Relaxed structures: Fddd RuGa2(001) on Pnma BaCl2(001)

2 cells of RuGa2(001) on 1 of BaCl2(001), with [100] along [010]; the film is strained by −0.1% and −4.1% in the plane and +1.7% along its normal. The learned potential PET-MAD placed the film on the substrate, for up to three pairs of terminations. DFT then relaxed up to 6 Å on each side of the interface, with the rest of the substrate held and the rest of the film rigid, and the same atoms of each slab alone.

The interface (8 Ba, 16 Cl, 44 Ga and 22 Ru atoms), relaxed in r2SCAN+rVV10:
90
Lattice="4.7076 0 0 0 7.8231 0 0 0 56" pbc="T T F"
Cl 3.527 7.705 7.023
Ba 1.172 5.918 7.702
Cl 1.17 2.825 7.764
Cl 3.528 4.966 9.331
Ba 3.517 1.917 9.615
Cl 1.172 7.586 10.277
Cl 1.179 3.673 11.713
Ba 3.531 5.859 12.224
Cl 3.531 1.125 12.692
Cl 1.177 6.699 13.995
Ba 1.177 1.964 14.463
Cl 3.531 4.143 14.958
Cl 3.531 0.231 16.44
Ba 1.177 5.876 16.935
Cl 1.177 2.787 17.403
Cl 3.531 5.036 18.707
Ba 3.531 1.947 19.174
Cl 1.176 7.601 19.679
Cl 1.17 3.69 21.088
Ba 3.521 5.888 21.659
Cl 3.528 1.122 22.095
Cl 1.166 6.682 23.456
Ba 1.173 1.973 23.726
Cl 3.515 4.139 24.359
Ga 1.104 6.301 26.689
Ga 3.397 7.504 26.718
Ga 3.477 2.248 26.867
Ga 1.049 3.617 26.896
Ru 3.394 4.899 26.857
Ru 1.093 1.05 26.998
Ga 4.631 5.577 29.024
Ga 4.571 0.358 29.061
Ga 2.261 1.654 29.116
Ru 4.596 2.99 29.116
Ga 2.255 4.302 29.095
Ru 2.26 6.864 29.07
Ru 3.431 1.015 31.292
Ga 1.069 2.345 31.296
Ga 3.425 3.619 31.296
Ru 1.071 4.938 31.291
Ga 3.436 6.246 31.267
Ga 1.078 7.522 31.27
Ga 2.25 0.383 33.482
Ga 4.606 1.66 33.481
Ru 2.251 2.977 33.481
Ga 4.604 4.294 33.482
Ga 2.253 5.571 33.481
Ru 4.605 6.889 33.481
Ru 1.075 1.022 35.686
Ga 3.426 2.338 35.685
Ga 1.076 3.616 35.686
Ru 3.428 4.933 35.686
Ga 1.072 6.25 35.685
Ga 3.43 7.528 35.686
Ga 4.604 0.383 37.889
Ga 2.253 1.66 37.889
Ru 4.605 2.977 37.889
Ga 2.25 4.294 37.889
Ga 4.606 5.571 37.889
Ru 2.251 6.889 37.889
Ru 3.428 1.022 40.094
Ga 1.072 2.338 40.093
Ga 3.43 3.616 40.093
Ru 1.075 4.933 40.094
Ga 3.426 6.25 40.093
Ga 1.076 7.528 40.093
Ga 2.25 0.383 42.297
Ga 4.606 1.66 42.297
Ru 2.251 2.977 42.296
Ga 4.604 4.294 42.297
Ga 2.253 5.571 42.297
Ru 4.605 6.889 42.296
Ru 1.075 1.021 44.457
Ga 3.419 2.335 44.497
Ga 1.084 3.618 44.498
Ru 3.428 4.932 44.457
Ga 1.065 6.246 44.497
Ga 3.437 7.53 44.498
Ru 4.607 2.973 46.628
Ru 2.253 6.884 46.628
Ga 4.631 0.37 46.72
Ga 2.228 1.663 46.718
Ga 2.277 4.282 46.72
Ga 4.582 5.575 46.718
Ru 3.434 1.021 48.784
Ru 1.08 4.933 48.784
Ga 1.043 2.339 49.044
Ga 3.473 3.614 49.048
Ga 3.397 6.251 49.044
Ga 1.119 7.525 49.048

The strained slab of Fddd RuGa2(001) alone (44 Ga and 22 Ru atoms), relaxed in r2SCAN+rVV10:
66
Lattice="4.7076 0 0 0 7.8231 0 0 0 35.84" pbc="T T F"
Ga 3.461 2.378 6.812
Ga 1.038 3.661 6.811
Ga 1.107 6.29 6.812
Ga 3.392 7.573 6.811
Ru 1.073 1.064 7.001
Ru 3.427 4.976 7.001
Ga 4.578 0.418 9.108
Ga 2.274 1.711 9.109
Ru 4.603 3.02 9.131
Ga 2.224 4.33 9.108
Ga 4.627 5.622 9.109
Ru 2.25 6.932 9.131
Ru 3.426 1.065 11.326
Ga 1.072 2.383 11.317
Ga 3.426 3.658 11.317
Ru 1.073 4.976 11.326
Ga 3.426 6.294 11.317
Ga 1.073 7.57 11.317
Ga 2.248 0.426 13.517
Ga 4.605 1.703 13.517
Ru 2.249 3.021 13.516
Ga 4.602 4.337 13.517
Ga 2.251 5.615 13.517
Ru 4.603 6.932 13.516
Ru 1.073 1.065 15.721
Ga 3.424 2.382 15.72
Ga 1.075 3.659 15.721
Ru 3.427 4.977 15.721
Ga 1.071 6.293 15.72
Ga 3.428 7.571 15.721
Ga 4.602 0.426 17.924
Ga 2.251 1.703 17.924
Ru 4.603 3.021 17.924
Ga 2.248 4.337 17.924
Ga 4.605 5.615 17.924
Ru 2.249 6.932 17.924
Ru 3.427 1.065 20.129
Ga 1.071 2.382 20.128
Ga 3.428 3.659 20.129
Ru 1.073 4.977 20.129
Ga 3.424 6.293 20.128
Ga 1.075 7.571 20.129
Ga 2.248 0.426 22.332
Ga 4.605 1.703 22.332
Ru 2.249 3.021 22.332
Ga 4.602 4.337 22.332
Ga 2.251 5.615 22.332
Ru 4.603 6.932 22.332
Ru 1.073 1.064 24.493
Ga 3.417 2.378 24.532
Ga 1.082 3.662 24.533
Ru 3.427 4.975 24.493
Ga 1.064 6.29 24.532
Ga 3.436 7.573 24.533
Ru 4.605 3.016 26.663
Ru 2.251 6.927 26.663
Ga 4.63 0.413 26.755
Ga 2.226 1.706 26.753
Ga 2.276 4.325 26.755
Ga 4.58 5.618 26.753
Ru 3.432 1.065 28.819
Ru 1.078 4.976 28.819
Ga 1.041 2.383 29.079
Ga 3.471 3.657 29.083
Ga 3.395 6.294 29.079
Ga 1.117 7.569 29.083
